Relaxed surfaces of Hf2Sb (I4/mmm)

Miller indices refer to the conventional cell with roughly a = 4.1 Å, c = 31.4 Å. A slab's termination, or an adsorbate's site, needn't be the most stable one. Unless it was free, the lattice is the bulk crystal's, which may come from another functional.

A (001) slab (8 Hf and 4 Sb atoms), relaxed in r2SCAN with the first 4 atoms held:
12
Lattice="4.098 0 0 0 4.098 0 0 0 28.3315" pbc="T T F"
Sb 0 0 12.435
Hf 2.049 2.049 13.048
Hf 0 0 15.341
Sb 2.049 2.049 15.92
Sb 2.049 2.049 7.848
Hf 0 0 7.993
Hf 2.049 0 10.237
Hf 0 2.049 10.237
Hf 2.049 0 18.097
Hf 0 2.049 18.097
Hf 0 0 20.371
Sb 2.049 2.049 20.418

A (114) slab (32 Hf and 16 Sb atoms), relaxed in r2SCAN:
48
Lattice="5.7955 0 0 2.8977 16.6647 0 0 0 24.364" pbc="T T F"
Sb 2.898 10.611 7.333
Sb 5.795 2.273 7.364
Hf 2.898 2.635 8.095
Hf 4.402 8.118 8.137
Hf 7.189 8.118 8.137
Hf 5.795 10.951 8.097
Hf 4.325 16.434 8.149
Hf 7.265 16.434 8.149
Sb 2.898 5.526 8.334
Sb 5.795 13.834 8.385
Hf 5.795 4.903 8.675
Hf 2.898 13.252 8.663
Hf 2.898 9.932 10.245
Hf 5.795 1.616 10.311
Sb 2.898 1.05 10.433
Sb 5.795 9.376 10.465
Hf 1.453 6.811 10.802
Hf 4.343 6.811 10.802
Hf 4.349 15.151 10.818
Hf 7.242 15.151 10.818
Hf 2.898 3.924 10.941
Hf 5.795 12.244 11.014
Sb 5.795 4.257 11.51
Sb 2.898 12.576 11.473
Sb 5.795 0.058 12.891
Sb 2.898 8.377 12.854
Hf 2.898 0.389 13.35
Hf 5.795 8.71 13.423
Hf 4.349 14.148 13.546
Hf 7.242 14.148 13.546
Hf 1.445 5.823 13.562
Hf 4.351 5.823 13.562
Sb 2.898 3.258 13.899
Sb 5.795 11.584 13.931
Hf 5.795 2.702 14.119
Hf 2.898 11.018 14.053
Hf 2.898 7.731 15.689
Hf 2.898 16.046 15.701
Sb 5.795 7.108 16.03
Sb 5.795 15.465 15.979
Hf 1.504 4.515 16.227
Hf 4.291 4.515 16.227
Hf 4.325 12.864 16.215
Hf 7.265 12.864 16.215
Hf 2.898 1.683 16.267
Hf 5.795 9.999 16.269
Sb 5.795 2.023 17.031
Sb 2.898 10.361 17

A (112) slab (32 Hf and 16 Sb atoms), relaxed in r2SCAN with the first 19 atoms held:
48
Lattice="5.7955 0 0 0 15.891 0 0 0 26.0025" pbc="T T F"
Hf 2.898 10.409 10.855
Hf 0 12.663 11.273
Sb 2.898 13.233 11.379
Hf 1.449 7.417 11.774
Hf 4.347 7.417 11.774
Sb 2.898 1.601 12.169
Hf 0 2.171 12.274
Hf 2.898 4.425 12.692
Sb 0 5.028 12.804
Hf 1.449 15.098 13.198
Hf 4.347 15.098 13.198
Sb 2.898 9.278 13.592
Hf 0 9.88 13.704
Hf 2.898 12.135 14.122
Sb 0 12.705 14.228
Hf 1.449 6.889 14.623
Hf 4.347 6.889 14.623
Sb 0 1.073 15.018
Hf 2.898 1.642 15.123
Hf 1.512 0.316 7.591
Hf 4.283 0.316 7.591
Sb 2.898 10.462 7.776
Hf 0 10.927 8.319
Sb 0 13.773 8.415
Hf 2.898 13.31 8.542
Hf 1.395 8.1 8.909
Hf 4.4 8.1 8.909
Sb 0 2.315 9.228
Hf 2.898 2.624 9.528
Sb 2.898 5.562 9.693
Hf 0 5.161 9.949
Hf 1.432 15.665 10.356
Hf 4.364 15.665 10.356
Sb 0 9.81 10.865
Sb 2.898 4.506 15.531
Hf 0 3.928 15.668
Hf 1.438 14.51 16.189
Hf 4.357 14.51 16.189
Hf 2.898 9.218 16.44
Sb 0 8.705 16.663
Hf 0 11.563 16.726
Sb 2.898 12.07 17.189
Hf 1.503 6.213 17.496
Hf 4.292 6.213 17.496
Hf 0 1.225 17.773
Sb 2.898 0.482 17.992
Hf 2.898 3.359 18.074
Sb 0 3.938 18.723

A (118) slab (40 Hf and 20 Sb atoms), relaxed in r2SCAN:
60
Lattice="5.7955 0 0 2.8977 19.4545 0 0 0 25.2873" pbc="T T F"
Sb 2.898 4.716 7.565
Sb 2.898 14.415 7.599
Hf 5.795 4.644 7.824
Hf 5.795 14.311 7.823
Sb 2.898 0.227 7.945
Sb 2.898 9.967 7.9
Hf 1.403 7.391 8.041
Hf 4.393 7.391 8.041
Hf 4.367 17.083 8.082
Hf 7.224 17.083 8.082
Hf 5.795 10.091 8.741
Hf 5.795 0.375 8.767
Hf 2.898 2.451 9.806
Hf 2.898 12.186 9.84
Sb 5.795 2.879 10.137
Sb 5.795 12.586 10.132
Hf 1.458 5.457 10.303
Hf 4.337 5.457 10.303
Hf 4.342 15.168 10.315
Hf 7.249 15.168 10.315
Sb 5.795 7.997 10.628
Hf 2.898 8.571 10.586
Sb 2.898 17.711 10.59
Hf 5.795 18.282 10.652
Hf 5.795 0.709 12.034
Hf 5.795 10.456 12.092
Sb 2.898 1.06 12.501
Sb 2.898 10.774 12.493
Hf 1.448 3.685 12.644
Hf 4.348 3.685 12.644
Hf 4.347 13.412 12.644
Hf 7.244 13.412 12.644
Sb 2.898 6.31 12.786
Sb 5.795 16.05 12.794
Hf 2.898 16.368 13.195
Hf 5.795 6.661 13.253
Hf 2.898 8.541 14.636
Sb 5.795 9.113 14.698
Hf 5.795 18.253 14.702
Sb 2.898 18.827 14.66
Hf 1.458 1.912 14.985
Hf 4.337 1.912 14.985
Hf 4.351 11.656 14.972
Hf 7.24 11.656 14.972
Sb 5.795 4.49 15.15
Sb 2.898 14.237 15.155
Hf 5.795 14.637 15.448
Hf 2.898 4.918 15.481
Hf 5.795 6.994 16.52
Hf 2.898 16.733 16.546
Hf 1.47 9.741 17.205
Hf 4.326 9.741 17.205
Hf 4.301 19.433 17.246
Hf 7.29 19.433 17.246
Sb 2.898 7.142 17.342
Sb 5.795 16.856 17.388
Hf 5.795 2.725 17.463
Hf 2.898 12.513 17.464
Sb 2.898 2.653 17.722
Sb 5.795 12.409 17.689
